Relaxed surfaces of RbAlP (P-3m1)

Miller indices refer to the conventional cell with roughly a = 4.0 Å, c = 11.3 Å. A slab's termination, or an adsorbate's site, needn't be the most stable one. Unless it was free, the lattice is the bulk crystal's, which may come from another functional.

A (0001) slab (2 Al, 2 P and 2 Rb atoms), relaxed in r2SCAN:
6
Lattice="3.9654 0 0 -1.9827 3.4341 0 0 0 24.879" pbc="T T F"
Rb 0 2.289 7.995
P 1.983 1.145 10.323
Al 0 0 11.129
Al 0 0 13.75
P 0 2.289 14.556
Rb 1.983 1.145 16.884
